Relaxed crystal structures

Cs2SrV4O12 (P4/mmm), relaxed in r2SCAN:
{"group": "P4/mmm", "cell": {"a": 7.921, "c": 5.612}, "sites": [["Cs", "2e", 0, 0.5, 0.5], ["Sr", "1b", 0, 0, 0.5], ["V", "4j", 0.2772, 0.2772, 0], ["O", "4n", 0.2372, 0.5, 0], ["O", "8r", 0.1937, 0.1937, 0.2402]]}

KVO2 (I-42d), relaxed in PBEsol:
{"group": "I-42d", "cell": {"a": 5.758, "c": 7.334}, "sites": [["V", "4a", 0, 0, 0], ["K", "4b", 0, 0, 0.5], ["O", "8d", 0.1323, 0.25, 0.125]]}

K2V3O8 (P1), relaxed in r2SCAN:
{"group": "P1", "cell": {"a": 6.389, "b": 6.604, "c": 6.484, "alpha": 55.59, "beta": 111.81, "gamma": 96.51}, "sites": [["K", "1a", 0.684, 0.904, 0.385], ["K", "1a", 0.3844, 0.6806, 0.8835], ["V", "1a", -0.014, 0.0423, -0.0343], ["V", "1a", 0.411, 0.2701, 0.6702], ["V", "1a", 0.9796, 0.462, 0.0835], ["O", "1a", 0.0616, 0.8887, 0.2862], ["O", "1a", 0.2579, 0.1137, 0.8747], ["O", "1a", 0.6575, 0.0738, 0.8236], ["O", "1a", 0.967, 0.38, 0.8719], ["O", "1a", -0.0309, 0.7788, 0.9008], ["O", "1a", 0.4729, 0.5307, 0.6352], ["O", "1a", 0.7838, 0.3637, 0.2146], ["O", "1a", 0.2597, 0.3313, 0.3442]]}

K2V4O11 (C2), relaxed in r2SCAN:
{"group": "C2", "cell": {"a": 17.435, "b": 5.403, "c": 6.18, "beta": 104.27}, "sites": [["K", "4c", 0.1433, 0.336, 0.3697], ["V", "2a", 0, 0.0131, 0], ["V", "2b", 0, 0.7359, 0.5], ["V", "4c", 0.2062, 0.9, 0.0673], ["O", "2a", 0, 0.3078, 0], ["O", "4c", 0.0317, 0.914, 0.2843], ["O", "4c", 0.0731, 0.5599, 0.6242], ["O", "4c", 0.1094, 0.964, 0.9736], ["O", "4c", 0.2192, 0.7758, 0.3114], ["O", "4c", 0.2561, 0.1932, 0.1064]]}

KNaV2O6 (C2), relaxed in r2SCAN:
{"group": "C2", "cell": {"a": 10.775, "b": 10.304, "c": 5.786, "beta": 104.84}, "sites": [["Na", "2a", 0, 0.915, 0], ["Na", "2b", 0, 0.7428, 0.5], ["K", "2b", 0, 0.1104, 0.5], ["K", "2a", 0, 0.3284, 0], ["V", "4c", 0.2934, 0.103, 1.0055], ["V", "4c", 0.2853, 0.9311, 0.4871], ["O", "4c", 0.1365, 0.1127, 0.9536], ["O", "4c", 0.1278, 0.913, 0.396], ["O", "4c", 0.3625, 0.2444, 0.083], ["O", "4c", 0.3488, 0.7897, 0.5641], ["O", "4c", 0.3338, 0.0353, 0.7459], ["O", "4c", 0.3512, 0.9948, 0.2534]]}

K2V2O5 (Fdd2), relaxed in r2SCAN:
{"group": "Fdd2", "cell": {"a": 18.463, "b": 10.896, "c": 6.273}, "sites": [["K", "16b", 0.0211, 0.8436, 0.397], ["V", "16b", 0.0839, 0.0546, 0.9605], ["O", "8a", 0, 0, 0.0767], ["O", "16b", 0.1097, 0.1702, 0.1633], ["O", "16b", 0.0672, 0.1286, 0.7329]]}

KLiV2O6 (Fdd2), relaxed in r2SCAN:
{"group": "Fdd2", "cell": {"a": 23.965, "b": 7.734, "c": 8.052}, "sites": [["Li", "8a", 0, 0, 0], ["K", "8a", 0, 0, 0.4314], ["V", "16b", 0.0868, 0.2313, 0.7345], ["O", "16b", 0.0415, 0.1654, 0.8731], ["O", "16b", 0.0565, 0.8928, 0.1391], ["O", "16b", 0.1485, 0.3106, 0.8374]]}

KLiV2O6 (I-4), relaxed in r2SCAN:
{"group": "I-4", "cell": {"a": 7.602, "c": 10.822}, "sites": [["K", "2c", 0, 0.5, 0.25], ["K", "2d", 0, 0.5, 0.75], ["Li", "4e", 0, 0, 0.3588], ["V", "8g", 0.2532, 0.2075, 0.0054], ["O", "8g", 0.272, 0.9737, 0.0002], ["O", "8g", 0.3442, 0.2796, 0.1333], ["O", "8g", 0.3576, 0.2887, 0.8856]]}
